Relaxed structures from a DFT study of interstitial Na at the intrinsic stacking fault on (111) in CdTe (F-43m)

They can include metastable forms and reference structures, such as a clean host or a free molecule. Learned potentials proposed many of the starting structures, and made any amorphous part.

A guest at one site (Cd60NaTe60, charge +1), relaxed in r2SCAN:
121
Lattice="13.9106 -8.0313 0 0 16.0625 0 0 0 18.9464" pbc="T T T"
Cd 6.965 -4.021 0.013
Cd 9.288 -0.009 0.009
Cd 11.602 4.01 0.013
Cd 9.278 8.022 0.009
Cd 2.328 12.047 0.009
Cd 2.328 4.01 0.235
Te 6.965 -4.021 2.843
Te 11.604 -4.015 2.83
Te 0.015 -0.007 2.83
Te 4.64 -0.007 2.83
Te 9.283 -0.005 2.839
Te 6.963 4.016 2.83
Te 11.602 4.01 2.843
Te 0.005 8.021 2.83
Te 4.65 8.021 2.83
Te 9.283 8.026 2.839
Te 2.328 12.041 2.839
Te 2.328 4.01 2.989
Cd 9.286 -5.359 3.776
Cd 13.874 -5.386 3.819
Cd 6.963 -1.342 3.776
Cd 11.599 -1.342 3.791
Cd 4.692 2.645 3.818
Cd 9.28 2.672 3.776
Cd 2.328 6.74 3.819
Cd 6.968 6.689 3.791
Cd 11.603 6.689 3.776
Cd 0.01 10.7 3.776
Cd 4.645 10.7 3.776
Cd 2.328 14.715 3.791
Te 9.29 -5.361 6.613
Te 2.328 -1.345 6.625
Te 6.962 -1.338 6.613
Te 11.601 -1.344 6.625
Te 0.004 2.668 6.65
Te 4.652 2.668 6.649
Te 9.276 2.67 6.613
Te 2.328 6.694 6.65
Te 6.965 6.687 6.625
Te 11.604 6.694 6.613
Te 0.014 10.697 6.613
Te 4.642 10.697 6.613
Cd 9.275 -2.685 7.55
Cd 2.328 1.328 7.576
Cd 6.972 1.329 7.585
Cd 11.599 1.341 7.55
Cd 9.292 5.347 7.55
Cd 0.006 5.351 7.576
Cd 4.651 5.351 7.576
Cd 2.328 9.372 7.585
Cd 6.968 9.372 7.55
Cd 11.595 9.36 7.585
Cd 0.004 13.374 7.55
Cd 4.652 13.374 7.55
Te 11.604 -6.697 10.431
Te 9.269 -2.686 10.396
Te 2.328 1.332 10.428
Te 6.962 1.334 10.431
Te 11.597 1.347 10.396
Te 0.008 5.349 10.428
Te 4.647 5.349 10.428
Te 9.297 5.345 10.396
Te 2.328 9.362 10.431
Te 6.969 9.378 10.396
Te 0 13.37 10.396
Te 4.656 13.37 10.396
Cd 11.584 -1.334 11.298
Cd 6.982 6.697 11.298
Cd 2.328 14.699 11.298
Cd 9.282 -5.354 11.356
Cd 6.961 -1.347 11.356
Cd 0.01 2.672 11.363
Cd 4.645 2.672 11.363
Cd 9.284 2.677 11.356
Cd 2.328 6.686 11.363
Cd 11.605 6.684 11.356
Cd 0.004 10.701 11.356
Cd 4.651 10.701 11.356
Te 9.307 -5.343 14.204
Te 6.94 -1.333 14.204
Te 11.482 -1.275 14.156
Te 0.037 2.686 14.232
Te 4.621 2.686 14.233
Te 9.261 2.688 14.204
Te 2.329 6.656 14.232
Te 11.629 6.698 14.204
Te 7.087 6.756 14.156
Te 0.007 10.674 14.204
Te 4.65 10.674 14.204
Te 2.329 14.578 14.156
Cd 13.729 -2.572 15.081
Cd 2.329 1.11 15.081
Cd 4.84 5.459 15.081
Cd 11.607 -6.696 15.169
Cd 9.23 -2.687 15.177
Cd 6.961 1.335 15.17
Cd 11.579 1.381 15.177
Cd 9.338 5.344 15.177
Cd 13.891 5.304 15.177
Cd 2.329 9.359 15.169
Cd 6.989 9.412 15.177
Cd 4.678 13.335 15.177
Na 2.328 4.01 16.106
Te 4.646 -2.68 18.005
Te 9.286 -2.684 18.005
Te 6.97 1.33 18
Te 11.604 1.331 18.005
Te 2.328 1.359 17.979
Te 0.033 5.335 17.979
Te 4.624 5.335 17.979
Te 9.281 5.347 18.005
Te 2.328 9.37 17.999
Te 6.962 9.362 18.005
Te 11.597 9.362 17.999
Te 0.01 13.383 18.005
Cd 11.601 -4.03 18.943
Cd 0.001 -0.002 18.943
Cd 4.655 -0.002 18.943
Cd 6.966 4.001 18.943
Cd 0.017 8.031 18.943
Cd 4.639 8.031 18.943

A guest at one site (Cd60NaTe60, charge +1), relaxed in r2SCAN:
121
Lattice="13.9106 -8.0313 0 0 16.0625 0 0 0 18.9464" pbc="T T T"
Cd 6.966 -4.011 0.004
Cd 11.596 -4.009 0.005
Cd 0.009 0.006 0.011
Cd 4.65 0.01 0.005
Cd 2.333 4.023 0.005
Cd 6.963 4.021 0.004
Cd 11.603 4.016 0.005
Cd 0.009 8.039 0.004
Cd 9.278 8.041 0.005
Cd 2.326 12.047 0.005
Te 6.971 -4.014 2.838
Te 11.604 -4.012 2.84
Te 0.009 0.006 2.845
Te 4.643 0.005 2.84
Te 9.283 0.006 2.821
Te 2.325 4.02 2.84
Te 6.958 4.018 2.838
Te 11.602 4.024 2.84
Te 0.009 8.045 2.838
Te 4.646 8.037 2.821
Te 9.286 8.036 2.84
Te 2.327 12.056 2.84
Cd 9.288 -5.351 3.785
Cd 2.327 -1.332 3.785
Cd 6.969 -1.333 3.762
Cd 11.599 -1.329 3.762
Cd 0.009 2.683 3.785
Cd 4.641 2.68 3.785
Cd 9.28 2.679 3.762
Cd 2.33 6.703 3.762
Cd 6.959 6.699 3.762
Cd 11.602 6.699 3.785
Cd 0.009 10.72 3.785
Cd 4.648 10.71 3.762
Te 9.293 -5.355 6.631
Te 2.325 -1.332 6.633
Te 6.978 -1.331 6.602
Te 11.592 -1.322 6.602
Te 0.009 2.68 6.633
Te 4.635 2.677 6.631
Te 9.278 2.67 6.602
Te 2.336 6.709 6.602
Te 6.95 6.701 6.602
Te 11.603 6.7 6.633
Te 0.009 10.726 6.631
Te 4.651 10.701 6.602
Cd 4.66 -2.68 7.501
Cd 0.009 5.376 7.501
Cd 9.268 5.351 7.501
Cd 11.606 -6.69 7.582
Cd 9.288 -2.673 7.557
Cd 2.323 1.341 7.583
Cd 6.96 1.341 7.557
Cd 11.6 1.349 7.557
Cd 4.641 5.358 7.557
Cd 2.328 9.381 7.557
Cd 6.968 9.372 7.557
Cd 0.009 13.396 7.582
Te 4.753 -2.733 10.358
Te 9.309 -2.686 10.406
Te 6.939 1.329 10.405
Te 11.601 1.374 10.406
Te 4.62 5.346 10.405
Te 9.176 5.298 10.358
Te 0.009 5.484 10.358
Te 2.328 9.406 10.406
Te 6.99 9.36 10.406
Te 11.639 -6.709 10.453
Te 2.289 1.322 10.454
Te 0.009 13.435 10.453
Cd 2.504 -1.435 11.304
Cd 0.009 2.887 11.304
Cd 11.424 6.596 11.303
Cd 9.297 -5.356 11.372
Cd 7.013 -1.332 11.37
Cd 11.577 -1.291 11.37
Cd 9.259 2.641 11.37
Cd 4.632 2.675 11.372
Cd 2.352 6.741 11.37
Cd 6.916 6.699 11.37
Cd 0.009 10.73 11.372
Cd 4.67 10.672 11.37
Na 0.009 0.006 12.601
Te 9.273 -5.343 14.21
Te 2.349 -1.346 14.202
Te 6.97 -1.327 14.208
Te 11.593 -1.331 14.208
Te 0.009 2.708 14.202
Te 4.655 2.688 14.211
Te 9.285 2.675 14.208
Te 2.336 6.701 14.208
Te 6.959 6.704 14.208
Te 11.58 6.686 14.201
Te 0.009 10.703 14.21
Te 4.644 10.706 14.208
Cd 11.569 -6.669 15.185
Cd 4.701 -2.703 15.185
Cd 9.281 -2.67 15.171
Cd 6.967 1.345 15.171
Cd 11.6 1.342 15.171
Cd 2.359 1.363 15.184
Cd 9.228 5.328 15.186
Cd 0.009 5.424 15.185
Cd 4.648 5.361 15.171
Cd 2.328 9.373 15.171
Cd 6.962 9.376 15.171
Cd 0.009 13.354 15.185
Te 11.604 -6.689 18.005
Te 4.643 -2.67 18.008
Te 9.282 -2.673 18
Te 2.324 1.342 18.005
Te 6.963 1.346 18
Te 11.603 1.344 18
Te 0.009 5.356 18.008
Te 4.647 5.358 18
Te 9.286 5.362 18.008
Te 2.325 9.375 18
Te 6.965 9.377 18
Te 0.009 13.394 18.005
Cd 9.283 0.005 18.936
Cd 4.646 8.037 18.936

A guest at one site (Cd60NaTe60, charge +1), relaxed in r2SCAN:
121
Lattice="13.9106 -8.0313 0 0 16.0625 0 0 0 18.9464" pbc="T T T"
Cd -0.001 0 0.218
Te 6.955 -4.016 2.823
Te 11.587 -4.021 2.814
Te 4.634 0.006 2.814
Te 9.273 0 2.826
Te 2.322 4.011 2.814
Te 6.955 4.016 2.823
Te 11.598 4.014 2.814
Te -0.001 8.031 2.823
Te 4.636 8.031 2.826
Te 9.275 8.037 2.814
Te 2.311 12.046 2.814
Te -0.001 0 2.971
Cd 9.27 -5.352 3.775
Cd 2.363 -1.365 3.803
Cd 6.952 -1.338 3.76
Cd 11.592 -1.341 3.76
Cd -0.001 2.73 3.803
Cd 4.639 2.679 3.775
Cd 9.275 2.679 3.76
Cd 2.317 6.69 3.76
Cd 6.957 6.693 3.76
Cd 11.546 6.666 3.803
Cd -0.001 10.705 3.775
Cd 4.634 10.71 3.76
Te 9.273 -5.354 6.609
Te 2.323 -1.342 6.634
Te 6.948 -1.34 6.597
Te 11.596 -1.344 6.597
Te -0.001 2.683 6.634
Te 4.637 2.677 6.609
Te 9.276 2.684 6.597
Te 2.313 6.687 6.597
Te 6.962 6.691 6.597
Te 11.586 6.69 6.634
Te -0.001 10.708 6.609
Te 4.634 10.715 6.597
Cd 9.271 -2.669 7.534
Cd 6.963 1.337 7.534
Cd 11.586 1.332 7.534
Cd 4.639 5.362 7.534
Cd 2.324 9.363 7.534
Cd 6.946 9.368 7.534
Cd 11.587 -6.69 7.56
Cd 4.643 -2.681 7.569
Cd 2.322 1.341 7.56
Cd -0.001 5.362 7.569
Cd 9.266 5.35 7.569
Cd -0.001 13.38 7.56
Te 11.591 -6.692 10.413
Te 4.634 -2.676 10.415
Te 9.269 -2.664 10.38
Te 2.319 1.339 10.413
Te 6.968 1.335 10.38
Te 11.582 1.328 10.38
Te -0.001 5.351 10.415
Te 4.64 5.368 10.38
Te 9.276 5.355 10.415
Te 2.328 9.359 10.38
Te 6.941 9.366 10.38
Te -0.001 13.385 10.413
Cd 9.256 -5.344 11.282
Cd 2.317 -1.338 11.348
Cd 6.955 -1.334 11.341
Cd 11.587 -1.341 11.341
Cd -0.001 2.676 11.348
Cd 4.653 2.687 11.282
Cd 9.277 2.674 11.341
Cd 2.322 6.691 11.341
Cd 6.954 6.698 11.341
Cd 11.592 6.693 11.348
Cd -0.001 10.688 11.282
Cd 4.632 10.705 11.341
Te 9.152 -5.284 14.14
Te 4.758 2.747 14.14
Te -0.001 10.568 14.14
Te 11.589 -1.367 14.188
Te 2.291 -1.323 14.217
Te 6.932 -1.322 14.188
Te -0.001 2.646 14.217
Te 9.299 2.689 14.188
Te 2.321 6.664 14.188
Te 6.978 6.709 14.188
Te 11.618 6.708 14.217
Te 4.61 10.72 14.188
Cd 11.399 -6.581 15.066
Cd 2.511 1.45 15.066
Cd -0.001 13.163 15.066
Cd 4.632 -2.675 15.154
Cd 9.25 -2.628 15.161
Cd 7.009 1.334 15.161
Cd 11.561 1.294 15.161
Cd -0.001 5.349 15.154
Cd 4.66 5.403 15.161
Cd 9.278 5.357 15.154
Cd 2.348 9.325 15.161
Cd 6.901 9.366 15.161
Na -0.001 0 16.09
Te 11.614 -6.706 17.963
Te 4.641 -2.68 17.984
Te 9.276 -2.679 17.989
Te 2.295 1.325 17.963
Te 6.952 1.337 17.989
Te 11.592 1.342 17.989
Te -0.001 5.359 17.984
Te 4.634 5.352 17.989
Te 9.268 5.351 17.984
Te 2.317 9.373 17.989
Te 6.958 9.369 17.989
Te -0.001 13.412 17.963
Cd 6.96 -4.019 18.939
Cd 11.599 -4.01 18.928
Cd 4.637 -0.009 18.928
Cd 9.273 0 18.943
Cd 2.31 4.021 18.928
Cd 6.949 4.013 18.939
Cd 11.583 4.019 18.928
Cd -0.001 8.037 18.939
Cd 4.636 8.031 18.943
Cd 9.272 8.022 18.928
Cd 2.326 12.051 18.928

A guest at one site (Cd60NaTe60, charge +1), relaxed in r2SCAN:
121
Lattice="13.9106 -8.0313 0 0 16.0625 0 0 0 18.9464" pbc="T T T"
Te 6.939 -4.006 2.801
Te 11.603 -4.019 2.823
Te 0 0 2.818
Te 4.628 -0.007 2.823
Te 9.274 0 2.817
Te 2.307 4.012 2.823
Te 6.971 4.025 2.801
Te 11.59 4.028 2.823
Te 0 8.013 2.801
Te 4.637 8.032 2.817
Te 9.283 8.024 2.823
Te 2.321 12.059 2.823
Cd 9.263 -5.348 3.694
Cd 4.648 2.684 3.694
Cd 0 10.696 3.694
Cd 2.307 -1.332 3.774
Cd 6.957 -1.335 3.753
Cd 11.588 -1.338 3.753
Cd 0 2.665 3.774
Cd 9.276 2.674 3.753
Cd 2.322 6.693 3.753
Cd 6.953 6.697 3.753
Cd 11.603 6.7 3.774
Cd 4.635 10.705 3.753
Te 9.167 -5.292 6.547
Te 4.743 2.739 6.547
Te 0 10.586 6.547
Te 11.593 -1.367 6.597
Te 2.282 -1.317 6.641
Te 6.93 -1.324 6.597
Te 0 2.635 6.641
Te 9.299 2.693 6.597
Te 2.318 6.664 6.597
Te 6.981 6.707 6.597
Te 11.629 6.714 6.641
Te 4.612 10.724 6.597
Cd 11.417 -6.591 7.49
Cd 2.494 1.44 7.49
Cd 0 13.183 7.49
Cd 4.623 -2.669 7.565
Cd 9.251 -2.635 7.56
Cd 7.003 1.338 7.56
Cd 11.568 1.298 7.56
Cd 0 5.339 7.565
Cd 4.66 5.396 7.56
Cd 9.288 5.363 7.565
Cd 2.343 9.329 7.56
Cd 6.908 9.369 7.56
Na 0 0 8.793
Te 11.571 -6.68 10.388
Te 4.649 -2.684 10.403
Te 9.277 -2.669 10.397
Te 6.96 1.332 10.397
Te 11.584 1.338 10.397
Te 2.34 1.351 10.388
Te 9.262 5.348 10.403
Te 0 5.368 10.403
Te 4.633 5.362 10.397
Te 2.327 9.369 10.397
Te 6.95 9.363 10.397
Te 0 13.361 10.388
Cd 9.22 -5.323 11.378
Cd 2.351 -1.357 11.375
Cd 6.961 -1.339 11.369
Cd 11.59 -1.333 11.369
Cd 0 2.715 11.375
Cd 4.691 2.709 11.378
Cd 9.27 2.673 11.369
Cd 2.32 6.698 11.369
Cd 6.95 6.692 11.369
Cd 11.56 6.674 11.375
Cd 0 10.646 11.378
Cd 4.64 10.705 11.369
Te 9.274 -5.354 14.203
Te 2.316 -1.337 14.198
Te 6.958 -1.339 14.202
Te 11.592 -1.336 14.202
Te 0 2.675 14.198
Te 4.636 2.677 14.203
Te 9.272 2.676 14.202
Te 2.319 6.695 14.202
Te 6.953 6.693 14.202
Te 11.595 6.695 14.198
Te 0 10.709 14.203
Te 4.638 10.707 14.202
Cd 11.592 -6.692 15.148
Cd 4.639 -2.678 15.14
Cd 2.319 1.339 15.148
Cd 0 5.358 15.14
Cd 9.271 5.353 15.14
Cd 0 13.385 15.148
Cd 9.276 -2.674 15.152
Cd 6.956 1.336 15.152
Cd 11.589 1.34 15.152
Cd 4.635 5.357 15.152
Cd 2.322 9.371 15.152
Cd 6.954 9.367 15.152
Te 11.592 -6.692 17.983
Te 4.633 -2.674 17.974
Te 9.278 -2.679 17.987
Te 2.318 1.339 17.983
Te 6.952 1.337 17.987
Te 11.592 1.343 17.987
Te 0 5.35 17.974
Te 4.633 5.353 17.987
Te 9.278 5.357 17.974
Te 2.319 9.374 17.987
Te 6.959 9.368 17.987
Te 0 13.386 17.983
Cd 6.95 -4.012 18.909
Cd 11.598 -4.016 18.926
Cd 0 0 18.918
Cd 4.633 -0.004 18.926
Cd 9.274 0 18.921
Cd 2.313 4.015 18.926
Cd 6.961 4.019 18.909
Cd 11.59 4.021 18.926
Cd 0 8.026 18.909
Cd 4.637 8.032 18.921
Cd 9.277 8.028 18.926
Cd 2.32 12.052 18.926
